Relaxed structures: P-4m2 InGaP2(100) [zincblende (110)] on Pm-3m SrTiO3(110)

1 cell of InGaP2(100) on 1 of SrTiO3(110), with [010] along [001]; the film is strained by −2.1% and −3.4% in the plane and +2.1% along its normal. The learned potential PET-MAD placed the film on the substrate, for up to three pairs of terminations. DFT then relaxed up to 6 Å on each side of the interface, with the rest of the substrate held and the rest of the film rigid, and the same atoms of each slab alone.

The strained slab of P-4m2 InGaP2(100) [zincblende (110)] alone (6 Ga, 6 In and 12 P atoms), relaxed in r2SCAN+rVV10:
24
Lattice="3.902 0 0 0 5.5182 0 0 0 36" pbc="T T F"
P 0.059 1.359 6.563
In 2.01 2.749 7.119
Ga 0.06 0.385 8.729
P 2.011 4.59 8.782
P 0.06 1.572 10.811
In 2.011 3.126 10.838
Ga 0.059 0.369 12.856
P 2.011 4.599 12.858
P 0.061 1.591 14.892
In 2.011 3.136 14.892
Ga 0.059 0.369 16.925
P 2.011 4.599 16.927
P 0.061 1.591 18.961
In 2.011 3.136 18.961
Ga 0.059 0.369 20.994
P 2.011 4.599 20.996
P 0.061 1.591 23.029
In 2.011 3.136 23.03
Ga 0.063 0.344 25.021
P 2.015 4.562 25.099
P 0.066 1.602 27.026
In 2.018 3.15 27.228
Ga 0.058 0.004 28.708
P 2.01 4.475 29.429

The interface (6 Ga, 6 In, 21 O, 12 P, 7 Sr and 7 Ti atoms), relaxed in r2SCAN+rVV10:
59
Lattice="3.902 0 0 0 5.5182 0 0 0 56" pbc="T T F"
O 1.954 4.438 6.537
O 0.002 2.602 7.443
Sr 0.001 0.075 7.619
Ti 1.952 3.034 7.566
O 1.952 1.203 8.856
O 1.95 3.964 9.116
Ti 1.953 0.065 10.343
Sr 0.001 2.793 10.389
O 0 5.502 10.351
O 1.951 1.38 11.736
O 1.951 4.139 11.736
Sr 0 0 13.116
O 0 2.759 13.116
Ti 1.951 2.759 13.116
O 1.951 1.38 14.495
O 1.951 4.139 14.495
O 0 0 15.875
Ti 1.951 0 15.875
Sr 0 2.759 15.875
O 1.951 1.38 17.254
O 1.951 4.139 17.254
Sr 0 0 18.634
O 0 2.759 18.634
Ti 1.951 2.759 18.634
O 1.953 4.181 19.942
O 1.952 1.429 20.115
Sr 3.897 2.784 21.284
Ti 1.948 0.003 21.424
O 0.003 5.497 21.373
O 1.953 3.873 22.553
O 1.96 0.962 23.07
O 0.009 2.628 23.842
Ti 1.915 2.728 23.961
Sr 3.898 5.298 24.3
O 1.973 3.933 25.363
P 0.074 1.583 26.741
Ga 2.022 2.893 27.042
In 0.077 0.253 28.858
P 2.028 4.217 28.971
P 0.075 1.663 30.947
Ga 2.026 2.961 30.975
In 0.075 0.217 33
P 2.027 4.189 32.999
P 0.075 1.679 35.035
Ga 2.025 2.968 35.033
In 0.075 0.217 37.069
P 2.027 4.189 37.068
P 0.075 1.679 39.103
Ga 2.025 2.968 39.102
In 0.075 0.217 41.138
P 2.027 4.189 41.137
P 0.075 1.679 43.172
Ga 2.025 2.968 43.17
In 0.077 0.201 45.178
P 2.028 4.167 45.214
P 0.08 1.66 47.237
Ga 2.031 2.963 47.286
In 0.073 5.337 48.893
P 2.026 3.953 49.459

The strained slab of P-4m2 InGaP2(100) [zincblende (110)] alone (6 Ga, 6 In and 12 P atoms), relaxed in r2SCAN+rVV10:
24
Lattice="3.902 0 0 0 5.5182 0 0 0 36" pbc="T T F"
P 0.086 1.55 6.551
Ga 2.037 2.587 7.295
In 0.087 0.237 8.751
P 2.038 4.204 8.967
P 0.087 1.636 10.888
Ga 2.038 2.942 10.974
In 0.086 0.212 12.97
P 2.038 4.185 12.969
P 0.086 1.675 15.005
Ga 2.036 2.963 15.003
In 0.086 0.212 17.039
P 2.038 4.185 17.038
P 0.086 1.675 19.073
Ga 2.036 2.963 19.072
In 0.086 0.212 21.108
P 2.038 4.185 21.107
P 0.086 1.675 23.142
Ga 2.036 2.963 23.14
In 0.088 0.196 25.148
P 2.039 4.163 25.184
P 0.091 1.655 27.207
Ga 2.042 2.959 27.255
In 0.084 5.332 28.863
P 2.037 3.949 29.428
